Relaxed crystal structures

ScTeSe4 (C2/m), relaxed in vdW-DF3-opt2:
{"group": "C2/m", "cell": {"a": 11.746, "b": 3.861, "c": 6.799, "beta": 94.63}, "sites": [["Sc", "2a", 0, 0, 0], ["Te", "2d", 0, 0.5, 0.5], ["Se", "4i", 0.1407, 0, 0.3409], ["Se", "4i", 0.3705, 0, 0.1396]]}

Y4Te2Se3 (P-3m1), relaxed in vdW-DF3-opt2:
{"group": "P-3m1", "cell": {"a": 4.141, "c": 16.633}, "sites": [["Se", "1a", 0, 0, 0], ["Y", "2d", "1/3", "2/3", 0.0922], ["Se", "2d", "2/3", "1/3", 0.1949], ["Y", "2c", 0, 0, 0.3022], ["Te", "2d", "1/3", "2/3", 0.4061]]}

PtTeSe (P3m1), relaxed in vdW-DF3-opt2:
{"group": "P3m1", "cell": {"a": 3.937, "c": 5.029}, "sites": [["Pt", "1a", 0, 0, 0], ["Te", "1b", "1/3", "2/3", 0.2772], ["Se", "1c", "2/3", "1/3", 0.749]]}

Pt4TeSe3 (R3m), relaxed in vdW-DF3-opt2:
{"group": "R3m", "cell": {"a": 3.815, "c": 39.076}, "sites": [["Se", "3a", 0, 0, 0], ["Pt", "3a", 0, 0, 0.3622], ["Pt", "3a", 0, 0, 0.7354], ["Se", "3a", 0, 0, 0.0973], ["Se", "3a", 0, 0, 0.4961], ["Pt", "3a", 0, 0, 0.8578], ["Pt", "3a", 0, 0, 0.2312], ["Te", "3a", 0, 0, 0.5997]]}

Pt4TeSe3 (P3m1), relaxed in vdW-DF3-opt2:
{"group": "P3m1", "cell": {"a": 3.799, "c": 13.612}, "sites": [["Se", "1a", 0, 0, 0], ["Pt", "1b", "1/3", "2/3", 0.0847], ["Pt", "1c", "2/3", "1/3", 0.1998], ["Se", "1a", 0, 0, 0.2816], ["Se", "1b", "1/3", "2/3", 0.4875], ["Pt", "1a", 0, 0, 0.5703], ["Pt", "1c", "2/3", "1/3", 0.6864], ["Te", "1b", "1/3", "2/3", 0.7886]]}

Pt5TeSe3 (P3m1), relaxed in vdW-DF3-opt2:
{"group": "P3m1", "cell": {"a": 3.811, "c": 14.43}, "sites": [["Se", "1a", 0, 0, 0], ["Pt", "1b", "1/3", "2/3", 0.0772], ["Pt", "1c", "2/3", "1/3", 0.1816], ["Pt", "1a", 0, 0, 0.2862], ["Se", "1b", "1/3", "2/3", 0.3634], ["Se", "1c", "2/3", "1/3", 0.5378], ["Pt", "1a", 0, 0, 0.6149], ["Pt", "1b", "1/3", "2/3", 0.724], ["Te", "1c", "2/3", "1/3", 0.8192]]}

Pt3TeSe3 (R3m), relaxed in vdW-DF3-opt2:
{"group": "R3m", "cell": {"a": 3.827, "c": 34.58}, "sites": [["Se", "3a", 0, 0, 0], ["Pt", "3a", 0, 0, 0.6988], ["Pt", "3a", 0, 0, 0.4104], ["Te", "3a", 0, 0, 0.1165], ["Se", "3a", 0, 0, 0.857], ["Pt", "3a", 0, 0, 0.5602], ["Se", "3a", 0, 0, 0.2638]]}

Pt2TeSe2 (R-3m), relaxed in vdW-DF3-opt2:
{"group": "R-3m", "cell": {"a": 3.866, "c": 49.81}, "sites": [["Pt", "6c", 0, 0, 0.3486], ["Se", "6c", 0, 0, 0.0373], ["Se", "6c", 0, 0, 0.7511], ["Pt", "6c", 0, 0, 0.4442], ["Te", "6c", 0, 0, 0.1391]]}

Pt4TeSe3 (P3m1), relaxed in vdW-DF3-opt2:
{"group": "P3m1", "cell": {"a": 3.818, "c": 13.322}, "sites": [["Se", "1a", 0, 0, 0], ["Pt", "1b", "1/3", "2/3", 0.0856], ["Pt", "1c", "2/3", "1/3", 0.202], ["Se", "1a", 0, 0, 0.2847], ["Se", "1c", "2/3", "1/3", 0.5027], ["Pt", "1a", 0, 0, 0.5849], ["Pt", "1b", "1/3", "2/3", 0.7027], ["Te", "1c", "2/3", "1/3", 0.8063]]}

Pt4TeSe3 (Cm), relaxed in vdW-DF3-opt2:
{"group": "Cm", "cell": {"a": 13.2, "b": 3.818, "c": 6.612, "beta": 99.53}, "sites": [["Se", "2a", 0, 0, 0], ["Se", "2a", 0.4975, 0, 0.5049], ["Pt", "2a", 0.0813, 0, 0.3641], ["Pt", "2a", 0.5882, 0, 0.8643], ["Pt", "2a", 0.2057, 0, 0.73], ["Pt", "2a", 0.7032, 0, 0.2443], ["Te", "2a", 0.3048, 0, 0.1028], ["Se", "2a", 0.7947, 0, 0.6004]]}

Pd3TeSe3 (R3m), relaxed in rev-vdW-DF2:
{"group": "R3m", "cell": {"a": 3.849, "c": 33.529}, "sites": [["Se", "3a", 0, 0, 0], ["Pd", "3a", 0, 0, 0.6998], ["Pd", "3a", 0, 0, 0.4109], ["Se", "3a", 0, 0, 0.1109], ["Te", "3a", 0, 0, 0.85], ["Pd", "3a", 0, 0, 0.5598], ["Se", "3a", 0, 0, 0.2651]]}

Pd2TeSe2 (R-3m), relaxed in rev-vdW-DF2:
{"group": "R-3m", "cell": {"a": 3.879, "c": 48.414}, "sites": [["Pd", "6c", 0, 0, 0.3485], ["Se", "6c", 0, 0, 0.0379], ["Se", "6c", 0, 0, 0.7507], ["Pd", "6c", 0, 0, 0.4444], ["Te", "6c", 0, 0, 0.1402]]}

In4Te2Se3 (P-3m1), relaxed in rev-vdW-DF2:
{"group": "P-3m1", "cell": {"a": 4.161, "c": 16.502}, "sites": [["Se", "1a", 0, 0, 0], ["In", "2d", "1/3", "2/3", 0.1037], ["Te", "2d", "2/3", "1/3", 0.2122], ["In", "2c", 0, 0, 0.3405], ["Se", "2d", "1/3", "2/3", 0.4179]]}

Pd4TeSe3 (R3m), relaxed in rev-vdW-DF2:
{"group": "R3m", "cell": {"a": 3.817, "c": 39.7}, "sites": [["Se", "3a", 0, 0, 0], ["Pd", "3a", 0, 0, 0.3617], ["Pd", "3a", 0, 0, 0.7335], ["Se", "3a", 0, 0, 0.0945], ["Se", "3a", 0, 0, 0.4965], ["Pd", "3a", 0, 0, 0.1907], ["Pd", "3a", 0, 0, 0.8956], ["Te", "3a", 0, 0, 0.5978]]}

Pt4TeSe4 (P-3m1), relaxed in vdW-DF3-opt2:
{"group": "P-3m1", "cell": {"a": 3.794, "c": 14.62}, "sites": [["Te", "1a", 0, 0, 0], ["Pt", "2d", "1/3", "2/3", 0.1208], ["Se", "2d", "2/3", "1/3", 0.2046], ["Se", "2c", 0, 0, 0.3684], ["Pt", "2d", "1/3", "2/3", 0.4464]]}
